Relaxed structures: amorphous Be2La2O5 on 4H-SiC

The learned potential PET-MAD made the insulator by melting and quenching. DFT then relaxed each cell, the stacks only partly.

A periodic stack with two interfaces, and hydrogen caps where the channel is cut (Be22C120H24La22O67Si120), relaxed in r2SCAN:
375
Lattice="9.2284 5.328 0 -9.2284 5.328 0 0 0 44.0977" pbc="T T T"
Si -1.583 2.653 0.026
Si -6.178 5.313 0.038
Si 6.137 5.317 0.042
Si 0.012 10.624 0.029
Si 3.042 5.339 0.108
Si 1.537 7.952 0.092
C -3.064 7.095 0.548
C -0.03 1.756 0.596
C -4.633 4.421 0.595
C 1.502 4.393 0.586
C 4.597 4.41 0.603
C -6.159 7.093 0.619
C -0.005 7.052 0.636
C 6.116 7.099 0.632
C -1.542 9.759 0.634
C -1.571 4.409 0.663
C 3.068 7.101 0.708
C 1.531 9.739 0.677
Si -0.005 1.772 2.506
Si 3.077 1.779 2.503
Si -4.617 4.434 2.502
Si -1.544 4.435 2.528
Si 1.528 4.426 2.5
Si 4.613 4.428 2.506
Si -3.074 7.104 2.481
Si -0.002 7.09 2.518
Si 6.143 7.107 2.517
Si -1.536 9.766 2.517
Si 1.538 9.763 2.539
Si 3.078 7.109 2.553
C -1.538 0.888 3.142
C 1.538 0.888 3.142
C -6.152 3.552 3.142
C -3.076 3.552 3.142
C 0 3.552 3.142
C 3.076 3.552 3.142
C 6.152 3.552 3.142
C -4.614 6.216 3.142
C -1.538 6.216 3.142
C 1.538 6.216 3.142
C 4.614 6.216 3.142
C 0 8.88 3.142
Si -1.538 0.888 5.036
Si 1.538 0.888 5.036
Si -6.152 3.552 5.036
Si -3.076 3.552 5.036
Si 0 3.552 5.036
Si 3.076 3.552 5.036
Si 6.152 3.552 5.036
Si -4.614 6.216 5.036
Si -1.538 6.216 5.036
Si 1.538 6.216 5.036
Si 4.614 6.216 5.036
Si 0 8.88 5.036
C -3.076 1.776 5.666
C 0 1.776 5.666
C 3.076 1.776 5.666
C -7.69 4.44 5.666
C -4.614 4.44 5.666
C -1.538 4.44 5.666
C 1.538 4.44 5.666
C 4.614 4.44 5.666
C 7.69 4.44 5.666
C -3.076 7.104 5.666
C 0 7.104 5.666
C 3.076 7.104 5.666
Si -3.076 1.776 7.554
Si 0 1.776 7.554
Si 3.076 1.776 7.554
Si -7.69 4.44 7.554
Si -4.614 4.44 7.554
Si -1.538 4.44 7.554
Si 1.538 4.44 7.554
Si 4.614 4.44 7.554
Si 7.69 4.44 7.554
Si -3.076 7.104 7.554
Si 0 7.104 7.554
Si 3.076 7.104 7.554
C 0 0 8.178
C -4.614 2.664 8.178
C -1.538 2.664 8.178
C 1.538 2.664 8.178
C 4.614 2.664 8.178
C -6.152 5.328 8.178
C -3.076 5.328 8.178
C 0 5.328 8.178
C 3.076 5.328 8.178
C 6.152 5.328 8.178
C -1.538 7.992 8.178
C 1.538 7.992 8.178
Si 0 0 10.071
Si -4.614 2.664 10.071
Si -1.538 2.664 10.071
Si 1.538 2.664 10.071
Si 4.614 2.664 10.071
Si -6.152 5.328 10.071
Si -3.076 5.328 10.071
Si 0 5.328 10.071
Si 3.076 5.328 10.071
Si 6.152 5.328 10.071
Si -1.538 7.992 10.071
Si 1.538 7.992 10.071
C -3.076 1.776 10.702
C 0 1.776 10.702
C 3.076 1.776 10.702
C -7.69 4.44 10.702
C -4.614 4.44 10.702
C -1.538 4.44 10.702
C 1.538 4.44 10.702
C 4.614 4.44 10.702
C 7.69 4.44 10.702
C -3.076 7.104 10.702
C 0 7.104 10.702
C 3.076 7.104 10.702
H -3.076 1.776 11.772
H 0 1.776 11.772
H 3.076 1.776 11.772
H -7.69 4.44 11.772
H -4.614 4.44 11.772
H -1.538 4.44 11.772
H 1.538 4.44 11.772
H 4.614 4.44 11.772
H 7.69 4.44 11.772
H -3.076 7.104 11.772
H 0 7.104 11.772
H 3.076 7.104 11.772
H -3.076 1.776 15.632
H 0 1.776 15.632
H 3.076 1.776 15.632
H -7.69 4.44 15.632
H -4.614 4.44 15.632
H -1.538 4.44 15.632
H 1.538 4.44 15.632
H 4.614 4.44 15.632
H 7.69 4.44 15.632
H -3.076 7.104 15.632
H 0 7.104 15.632
H 3.076 7.104 15.632
C -3.076 1.776 16.702
C 0 1.776 16.702
C 3.076 1.776 16.702
C -7.69 4.44 16.702
C -4.614 4.44 16.702
C -1.538 4.44 16.702
C 1.538 4.44 16.702
C 4.614 4.44 16.702
C 7.69 4.44 16.702
C -3.076 7.104 16.702
C 0 7.104 16.702
C 3.076 7.104 16.702
Si 0 0 17.333
Si -4.614 2.664 17.333
Si -1.538 2.664 17.333
Si 1.538 2.664 17.333
Si 4.614 2.664 17.333
Si -6.152 5.328 17.333
Si -3.076 5.328 17.333
Si 0 5.328 17.333
Si 3.076 5.328 17.333
Si 6.152 5.328 17.333
Si -1.538 7.992 17.333
Si 1.538 7.992 17.333
C 0 0 19.227
C -4.614 2.664 19.227
C -1.538 2.664 19.227
C 1.538 2.664 19.227
C 4.614 2.664 19.227
C -6.152 5.328 19.227
C -3.076 5.328 19.227
C 0 5.328 19.227
C 3.076 5.328 19.227
C 6.152 5.328 19.227
C -1.538 7.992 19.227
C 1.538 7.992 19.227
Si -3.076 1.776 19.85
Si 0 1.776 19.85
Si 3.076 1.776 19.85
Si -7.69 4.44 19.85
Si -4.614 4.44 19.85
Si -1.538 4.44 19.85
Si 1.538 4.44 19.85
Si 4.614 4.44 19.85
Si 7.69 4.44 19.85
Si -3.076 7.104 19.85
Si 0 7.104 19.85
Si 3.076 7.104 19.85
C -3.076 1.776 21.738
C 0 1.776 21.738
C 3.076 1.776 21.738
C -7.69 4.44 21.738
C -4.614 4.44 21.738
C -1.538 4.44 21.738
C 1.538 4.44 21.738
C 4.614 4.44 21.738
C 7.69 4.44 21.738
C -3.076 7.104 21.738
C 0 7.104 21.738
C 3.076 7.104 21.738
Si -1.538 0.888 22.368
Si 1.538 0.888 22.368
Si -6.152 3.552 22.368
Si -3.076 3.552 22.368
Si 0 3.552 22.368
Si 3.076 3.552 22.368
Si 6.152 3.552 22.368
Si -4.614 6.216 22.368
Si -1.538 6.216 22.368
Si 1.538 6.216 22.368
Si 4.614 6.216 22.368
Si 0 8.88 22.368
C -1.538 0.888 24.262
C 1.538 0.888 24.262
C -6.152 3.552 24.262
C -3.076 3.552 24.262
C 0 3.552 24.262
C 3.076 3.552 24.262
C 6.152 3.552 24.262
C -4.614 6.216 24.262
C -1.538 6.216 24.262
C 1.538 6.216 24.262
C 4.614 6.216 24.262
C 0 8.88 24.262
Si -3.071 1.781 24.865
Si -0.003 1.773 24.882
Si -7.682 4.442 24.892
Si -1.542 4.441 24.904
Si 1.546 4.443 24.9
Si 4.613 4.448 24.892
Si 7.689 4.442 24.87
Si -4.609 4.451 24.904
Si -6.146 7.104 24.901
Si -3.074 7.11 24.869
Si 0.001 7.088 24.901
Si 3.078 7.11 24.904
C -3.057 1.8 26.722
C 7.7 4.455 26.743
C -3.059 7.145 26.727
C 0.001 1.778 26.768
C -1.542 4.447 26.808
C 1.574 4.445 26.793
C -7.666 4.452 26.775
C -4.583 4.487 26.807
C 4.624 4.485 26.774
C -6.124 7.116 26.802
C 0.011 7.065 26.814
C 3.094 7.144 26.816
Si -1.522 8.013 27.329
Si -4.56 2.709 27.362
Si -1.541 2.662 27.396
Si 1.555 2.653 27.356
Si 4.644 2.721 27.383
Si -9.218 5.324 27.357
Si -3.05 5.409 27.426
Si 6.172 5.368 27.363
Si 1.533 8.003 27.398
Si 0.021 5.25 27.461
Si -6.126 5.343 27.465
Si 3.106 5.367 27.454
O 1.39 2.596 28.995
O -4.337 2.707 28.997
O 6.244 5.605 28.978
O 1.346 8.047 29.049
O -4.392 8.118 28.997
O -1.516 8.072 29.01
O 0.013 10.454 29.001
O -1.535 2.604 29.077
O 0.014 4.897 29.098
O -6.114 5.327 29.104
O 3.12 5.463 29.09
O -2.998 5.768 29.053
Be -3.1 7.391 29.49
Be 0.102 8.941 29.53
Be -0.058 3.24 29.622
Be 6.119 7.117 29.561
La -7.677 5.978 30.716
La 3.244 7.458 30.684
La 2.58 3.941 30.807
La -0.641 6.416 30.892
O 0.332 2.914 31.14
La 6.905 4.568 31.058
La -4.282 5.306 31.085
O 5.793 6.925 31.1
O -2.995 7.489 31.066
O -0.039 8.99 31.063
O -5.661 7.236 31.528
O 1.567 6.163 31.624
O -6.302 4.195 31.758
O -2.053 4.941 31.923
Be -4.136 7.755 32.222
La -1.771 2.661 32.319
O 5.212 4.003 32.609
O 8.004 5.492 33.087
O 2.717 4.493 33.194
Be 1.8 5.869 33.257
La 0.927 8.961 33.282
O -3.919 6.796 33.482
Be 4.08 4.079 33.637
O -1.014 7.761 33.558
O 2.414 7.235 33.951
O -3.351 3.457 34.115
O 0.501 5.352 34.1
Be -0.293 0.872 34.248
O -7.946 5.865 34.215
O -0.556 2.46 34.255
La -1.88 5.669 34.276
Be -4.672 7.15 34.778
La -2.386 9.256 34.767
La 1.529 3.264 34.9
O 4.288 3.375 35.009
La -5.448 3.749 35.17
Be -8.199 5.345 35.797
O 8.604 5.64 35.817
O -4.977 6.096 35.805
O 1.242 9.08 35.85
La -2.154 2.496 35.982
La 1.02 6.687 36.093
O -1.206 4.615 36.34
O 6.173 5.494 36.431
O -2.012 7.525 36.406
O 2.058 4.687 36.551
O -7.32 6.056 36.989
O 3.287 7.468 36.955
O -3.898 3.769 37.063
Be -5.804 6.345 37.099
Be 7.694 5.479 37.202
La 4.109 5.162 37.337
Be -1.185 8.131 37.584
Be -4.869 2.904 37.903
La -2.511 5.532 37.924
O -1.502 1.591 38.108
O -1.208 9.57 38.122
O -0.179 7.1 38.193
O -4.993 6.641 38.405
La 1.35 9.689 38.639
O 5.005 7.023 38.839
Be -4.142 7.747 39
Be 6.505 6.838 39.058
O -5.555 3.698 39.303
O 4.778 3.897 39.271
O 1.233 4.22 39.827
O -2.927 7.169 39.754
Be 3.832 7.537 39.758
La -0.151 2.475 40.094
O -1.673 4.477 40.202
O -7.56 6.126 40.274
La 0.28 6.318 40.386
O 6.985 6.479 40.437
O 2.78 6.7 40.42
O 0.17 8.793 40.438
La -2.197 9.294 40.569
La -4.734 5.467 40.78
La 3.121 3.971 40.981
Be -1.733 4.467 41.796
Be -7.635 6.075 41.849
Be 6.591 6.805 41.86
Be 2.979 7.083 41.962
Be 0.331 8.906 41.966
O 1.49 2.382 42.395
O -1.754 2.703 42.445
O -3.035 5.149 42.449
O 4.378 7.844 42.414
O -4.645 7.936 42.36
O -0.328 5.109 42.451
O -8.971 5.184 42.475
O -6.296 5.384 42.493
O 6.2 5.441 42.509
O 1.573 7.938 42.524
O -1.156 8.166 42.474
O 2.933 5.579 42.6
Si 1.517 2.604 44.045
Si -4.623 7.958 44.003
Si -3.086 5.295 44.093
Si -0.062 5.27 44.074
Si -1.49 7.991 44.078
Si 4.564 7.964 44.057
